Relaxed surfaces of CuMn2Te4 (Fd-3m)

Miller indices refer to the conventional cell with roughly a = 11.3 Å. A slab's termination, or an adsorbate's site, needn't be the most stable one. Unless it was free, the lattice is the bulk crystal's, which may come from another functional.

A (100) slab (8 Cu, 16 Mn and 32 Te atoms, net moment 56.6 μB), relaxed in r2SCAN with the first 26 atoms held:
56
Lattice="7.9929 0 0 0 15.9858 0 0 0 25.5837" pbc="T T F"
Te 1.912 1.998 11.318
Te 6.081 1.998 11.318
Te 1.912 9.991 11.318
Te 6.081 9.991 11.318
Mn 0 0 11.379
Mn 0 3.996 11.379
Te 1.912 5.995 11.44
Te 6.081 5.995 11.44
Mn 0 7.993 11.379
Mn 0 11.989 11.379
Te 1.912 13.988 11.44
Te 6.081 13.988 11.44
Cu 3.996 1.998 12.792
Cu 3.996 9.991 12.792
Te 0 4.083 14.144
Te 0 7.907 14.144
Te 0 12.076 14.144
Te 0 15.9 14.144
Mn 1.998 5.995 14.205
Mn 5.995 5.995 14.205
Mn 1.998 13.988 14.205
Mn 5.995 13.988 14.205
Te 3.996 4.083 14.266
Te 3.996 7.907 14.266
Te 3.996 12.076 14.266
Te 3.996 15.9 14.266
Te 3.996 0.141 8.329
Te 0 0.211 8.307
Te 3.996 3.859 8.31
Te 3.996 8.131 8.31
Te 0 11.778 8.307
Te 3.996 11.849 8.329
Te 0 3.812 8.607
Te 0 8.177 8.607
Mn 2.068 1.995 8.657
Mn 5.925 1.995 8.657
Mn 2.068 9.994 8.657
Mn 5.925 9.994 8.657
Cu 0 13.988 9.568
Cu 3.996 5.995 9.818
Cu 3.996 13.988 9.821
Cu 0 2.006 15.759
Cu 0 9.983 15.759
Cu 0 13.988 16.006
Mn 3.996 0.107 16.93
Mn 3.996 3.954 16.923
Mn 3.996 8.035 16.923
Mn 3.996 11.883 16.93
Te 2.181 5.995 16.988
Te 5.812 5.995 16.988
Te 2.214 13.988 17.239
Te 5.779 13.988 17.239
Te 2.134 2.033 17.26
Te 5.859 2.033 17.26
Te 2.134 9.956 17.26
Te 5.859 9.956 17.26

A (100) slab (4 Cu, 8 Mn and 16 Te atoms, net moment 28.3 μB), relaxed in r2SCAN with the first 14 atoms held:
28
Lattice="7.9929 0 0 0 7.9929 0 0 0 24.2316" pbc="T T F"
Cu 1.998 3.996 9.966
Te 5.995 1.912 11.318
Te 5.995 6.081 11.318
Mn 0 0 11.379
Mn 3.996 0 11.379
Te 1.998 1.912 11.44
Te 1.998 6.081 11.44
Cu 5.995 3.996 12.792
Te 0.086 0 14.144
Te 3.91 0 14.144
Mn 1.998 1.998 14.205
Mn 1.998 5.995 14.205
Te 0.086 3.996 14.266
Te 3.91 3.996 14.266
Te 4.207 0 8.344
Te 7.782 0 8.344
Te 4.104 3.996 8.368
Te 7.885 3.996 8.368
Mn 5.995 2.096 8.664
Mn 5.995 5.897 8.664
Cu 1.998 0 9.581
Cu 5.995 0 15.754
Mn 4.057 3.996 16.928
Mn 7.932 3.996 16.928
Te 1.998 2.193 16.99
Te 1.998 5.8 16.99
Te 5.995 2.144 17.256
Te 5.995 5.849 17.256

A (111) slab (8 Cu, 16 Mn and 32 Te atoms, net moment 56.7 μB), relaxed in r2SCAN:
56
Lattice="7.9929 0 0 0 13.8441 0 0 0 27.3323" pbc="T T F"
Mn 5.995 3.482 7.872
Te 0.106 4.683 8.847
Te 3.89 4.683 8.847
Te 1.998 8.242 8.812
Te 1.998 1.115 8.934
Te 5.995 1.057 8.853
Te 5.995 8.11 8.935
Te 0.086 11.508 8.877
Te 3.91 11.508 8.877
Cu 5.995 12.459 10
Cu 1.998 6.119 10.213
Mn 0.002 2.313 10.398
Mn 3.994 2.313 10.398
Mn 5.995 5.776 10.387
Mn 0.043 9.258 10.387
Mn 3.953 9.258 10.387
Mn 1.998 12.648 10.415
Te 0.109 0.041 12.011
Te 3.888 0.041 12.011
Te 1.998 3.343 12.032
Te 5.995 3.471 11.954
Te 4.085 6.996 11.997
Te 7.904 6.996 11.997
Te 5.995 10.262 11.979
Te 1.998 10.381 11.978
Cu 1.998 5.765 12.817
Cu 5.995 12.684 12.769
Mn 1.998 1.143 13.66
Mn 5.995 8.086 13.672
Cu 5.995 3.464 14.515
Cu 1.998 10.389 14.563
Te 0.089 2.233 15.335
Te 3.908 2.233 15.335
Te 5.995 5.887 15.3
Te 4.105 9.188 15.321
Te 7.884 9.188 15.321
Te 1.998 5.758 15.379
Te 5.995 12.693 15.354
Te 1.998 12.812 15.354
Mn 1.998 3.454 16.945
Mn 3.999 6.916 16.934
Mn 7.991 6.916 16.934
Mn 5.995 10.426 16.917
Mn 4.04 13.815 16.946
Mn 7.95 13.815 16.946
Cu 5.995 3.111 17.119
Cu 1.998 10.615 17.333
Te 1.998 1.119 18.397
Te 5.995 8.115 18.398
Te 5.995 0.988 18.521
Te 4.102 4.546 18.485
Te 7.887 4.546 18.485
Te 1.998 8.172 18.48
Te 4.083 11.566 18.455
Te 7.906 11.566 18.455
Mn 1.998 5.747 19.461

A (311) slab (8 Cu, 16 Mn and 32 Te atoms, net moment 56.3 μB), relaxed in r2SCAN with the first 22 atoms held:
56
Lattice="7.9929 0 0 -3.9964 13.2547 0 0 0 27.9127" pbc="T T F"
Mn 0 3.615 11.455
Mn 3.996 3.615 11.455
Mn 1.998 10.242 11.455
Cu -1.998 7.832 11.881
Te 1.998 5.37 12.216
Te 5.995 5.318 12.326
Te 0.086 12.024 12.363
Te 3.91 12.024 12.363
Mn 5.995 0.602 13.159
Te -0.086 2.436 13.956
Te 4.083 2.436 13.956
Te 1.998 9.141 13.993
Te -1.998 9.089 14.103
Cu 1.998 6.627 14.438
Mn 5.995 4.217 14.864
Mn 0 10.845 14.864
Mn 3.996 10.845 14.864
Cu 1.998 1.807 15.29
Te 1.998 12.6 15.624
Te -1.998 12.548 15.734
Te -0.086 5.999 15.771
Te 4.083 5.999 15.771
Te 3.371 1.028 7.009
Te -1.958 8.221 6.961
Te 2.003 8.036 7.331
Mn -0.029 9.619 8.217
Mn 4.064 9.638 8.181
Mn 2.265 2.975 8.301
Cu 6.14 6.102 8.264
Te -1.96 11.462 8.623
Cu 5.061 0.501 8.738
Te 0.184 4.744 8.892
Te 1.972 11.357 8.891
Te 4.031 4.916 8.976
Mn 2.027 6.655 9.725
Te 3.903 8.463 10.642
Te 1.974 1.833 10.726
Te 5.962 1.838 10.676
Te 0.116 8.409 10.656
Cu -1.998 12.511 10.955
Mn -1.989 7.806 16.589
Te 6.008 3.063 17.431
Te 4.098 9.621 17.393
Te -0.122 9.667 17.397
Te 2.117 3.132 17.454
Cu 5.872 0.477 17.974
Cu 1.975 8.425 18.075
Mn 4.072 4.863 18.194
Mn 0.07 4.756 18.278
Mn -2.062 11.56 18.265
Te -1.941 6.477 19.016
Te 2.092 6.287 19.367
Te 3.861 12.885 19.411
Te -0.23 13.191 19.394
Mn 1.662 1.541 19.544
Te 0.198 3.391 20.604

A (210) slab (10 Cu, 20 Mn and 40 Te atoms, net moment 72.2 μB), relaxed in r2SCAN with the first 22 atoms held:
70
Lattice="11.3037 0 0 -5.6518 12.6379 0 0 0 27.0269" pbc="T T F"
Cu 7.065 3.159 11.591
Te -0.061 7.555 12.141
Te 8.539 1.182 12.25
Mn 0 1.264 12.222
Te 2.765 1.346 12.195
Mn -2.826 7.583 12.222
Te 5.713 7.61 12.304
Cu -1.413 12.006 12.854
Te 0.061 3.764 13.404
Mn 2.826 3.791 13.486
Te -2.887 10.029 13.513
Mn 5.652 10.11 13.486
Te 2.887 10.192 13.459
Te 5.591 3.819 13.568
Cu 1.413 8.215 14.118
Mn 8.478 0 14.75
Mn 5.652 6.319 14.75
Te 8.417 6.401 14.723
Te 5.591 12.611 14.668
Te 5.713 0.027 14.832
Te 2.887 6.237 14.777
Cu -1.413 4.423 15.382
Te 8.174 4.118 6.981
Te 3.066 3.899 7.295
Mn 5.606 4.32 7.626
Te 3.038 0.228 8.105
Te 5.739 6.868 8.176
Te 2.606 12.601 8.398
Cu 9.122 2.331 8.486
Te -0.173 6.356 8.482
Mn 8.367 6.303 8.561
Mn 5.63 0.13 8.729
Te 2.679 8.964 9.519
Mn 2.825 2.54 9.618
Cu -3.679 11.149 9.564
Te 5.567 2.61 9.677
Te -2.692 8.816 9.676
Te 0.008 2.571 9.787
Mn 0.035 8.716 9.758
Cu 4.222 7.039 10.268
Mn -0.003 5.074 10.935
Te 0.048 11.201 10.892
Mn 2.804 11.351 10.868
Te 2.765 4.99 10.977
Te 8.539 5.129 11.033
Te 5.604 11.421 11.036
Mn 5.632 2.507 16.044
Te 8.435 2.47 15.998
Te 5.614 8.842 16.036
Mn -2.85 8.904 16.048
Te -0.106 8.891 16.009
Te 2.806 2.678 16.086
Cu 1.225 0.752 16.751
Cu 7.024 6.83 16.929
Te 2.665 11.146 17.117
Te -2.737 11.459 17.076
Mn 2.694 5.192 17.237
Mn -0.029 11.339 17.257
Te 5.433 4.914 17.375
Te 0.026 5.038 17.497
Cu 4.139 9.273 18.137
Mn 8.566 0.929 18.192
Mn -0.043 7.6 18.4
Te 5.902 1.146 18.471
Te -2.76 7.41 18.839
Te -0.13 0.678 18.927
Te 2.618 7.339 18.862
Mn -3.003 10.037 19.305
Te -0.313 10.039 19.668
Te 5.656 10.622 19.757

A (100) slab (12 Cu, 24 Mn and 48 Te atoms, net moment 84.8 μB), relaxed in r2SCAN with the first 39 atoms held:
84
Lattice="7.9929 0 0 0 23.9787 0 0 0 25.5837" pbc="T T F"
Te 1.912 1.998 11.318
Te 6.081 1.998 11.318
Te 1.912 9.991 11.318
Te 6.081 9.991 11.318
Te 1.912 17.984 11.318
Te 6.081 17.984 11.318
Mn 0 0 11.379
Mn 0 3.996 11.379
Te 1.912 5.995 11.44
Te 6.081 5.995 11.44
Mn 0 7.993 11.379
Mn 0 11.989 11.379
Te 1.912 13.988 11.44
Te 6.081 13.988 11.44
Mn 0 15.986 11.379
Mn 0 19.982 11.379
Te 1.912 21.98 11.44
Te 6.081 21.98 11.44
Cu 3.996 1.998 12.792
Cu 3.996 9.991 12.792
Cu 3.996 17.984 12.792
Te 0 4.083 14.144
Te 0 7.907 14.144
Te 0 12.076 14.144
Te 0 15.9 14.144
Te 0 20.068 14.144
Te 0 23.892 14.144
Mn 1.998 5.995 14.205
Mn 5.995 5.995 14.205
Mn 1.998 13.988 14.205
Mn 5.995 13.988 14.205
Mn 1.998 21.98 14.205
Mn 5.995 21.98 14.205
Te 3.996 4.083 14.266
Te 3.996 7.907 14.266
Te 3.996 12.076 14.266
Te 3.996 15.9 14.266
Te 3.996 20.068 14.266
Te 3.996 23.892 14.266
Te 3.996 0.137 8.324
Te 0 3.785 8.308
Te 3.996 3.862 8.319
Te 3.996 8.115 8.303
Te 0 11.78 8.348
Te 3.996 11.867 8.318
Te 3.996 16.127 8.33
Te 0 16.204 8.293
Te 3.996 19.844 8.309
Te 0 8.199 8.37
Te 0 0.186 8.605
Te 0 19.799 8.608
Mn 2.071 2.001 8.659
Mn 5.922 2.001 8.659
Mn 2.094 9.992 8.659
Mn 5.899 9.992 8.659
Mn 2.067 17.983 8.657
Mn 5.926 17.983 8.657
Cu 0 5.976 9.581
Cu 0 14.005 9.568
Cu 3.996 5.997 9.816
Cu 3.996 13.991 9.821
Cu 3.996 21.974 9.822
Cu 0 2.01 15.754
Cu 0 9.97 15.756
Cu 0 17.995 15.761
Cu 0 13.987 16.005
Mn 3.996 0.066 16.923
Mn 3.996 3.929 16.927
Mn 3.996 8.03 16.928
Mn 3.996 11.88 16.928
Mn 3.996 16.097 16.928
Mn 3.996 19.946 16.924
Te 2.189 5.986 16.994
Te 5.804 5.986 16.994
Te 2.186 21.991 16.987
Te 5.807 21.991 16.987
Te 2.215 13.987 17.231
Te 5.778 13.987 17.231
Te 2.141 1.995 17.259
Te 5.851 1.995 17.259
Te 2.135 9.954 17.258
Te 5.858 9.954 17.258
Te 2.134 18.024 17.26
Te 5.858 18.024 17.26

A (100) slab (8 Cu, 16 Mn and 32 Te atoms, net moment 56.3 μB), relaxed in r2SCAN with the first 16 atoms held:
56
Lattice="7.9929 0 0 0 15.9858 0 0 0 25.7055" pbc="T T F"
Cu 0 5.995 11.44
Cu 0 13.988 11.44
Te 3.996 0.086 12.792
Te 3.996 3.91 12.792
Te 3.996 8.079 12.792
Te 3.996 11.903 12.792
Te 0 0.086 12.914
Mn 1.998 1.998 12.853
Mn 5.995 1.998 12.853
Te 0 3.91 12.914
Te 0 8.079 12.914
Mn 1.998 9.991 12.853
Mn 5.995 9.991 12.853
Te 0 11.903 12.914
Cu 3.996 5.995 14.266
Cu 3.996 13.988 14.266
Te 0 4.189 6.913
Te 0 7.8 6.913
Te 3.996 4.18 7.264
Te 3.996 7.809 7.264
Mn 1.961 5.995 7.391
Mn 6.032 5.995 7.391
Cu 0 2.769 8.963
Cu 0 9.221 8.963
Te 2.071 13.988 9.756
Te 5.922 13.988 9.756
Mn 3.996 3.988 10.011
Mn 3.996 8.002 10.011
Te 2.116 1.972 10.078
Te 5.877 1.972 10.078
Te 2.12 5.995 10.107
Te 5.873 5.995 10.107
Te 2.116 10.017 10.078
Te 5.877 10.017 10.078
Mn 3.996 12.138 10.108
Mn 3.996 15.837 10.108
Te 1.88 1.972 15.627
Te 6.113 1.972 15.627
Te 1.877 5.995 15.598
Te 6.116 5.995 15.598
Te 1.88 10.017 15.627
Te 6.113 10.017 15.627
Mn 0 12.138 15.598
Mn 0 15.837 15.598
Mn 0 3.988 15.695
Mn 0 8.002 15.695
Te 1.926 13.988 15.949
Te 6.067 13.988 15.949
Cu 3.996 2.769 16.743
Cu 3.996 9.221 16.743
Mn 2.036 5.995 18.315
Mn 5.957 5.995 18.315
Te 0 4.18 18.442
Te 0 7.809 18.442
Te 3.996 4.189 18.793
Te 3.996 7.8 18.793
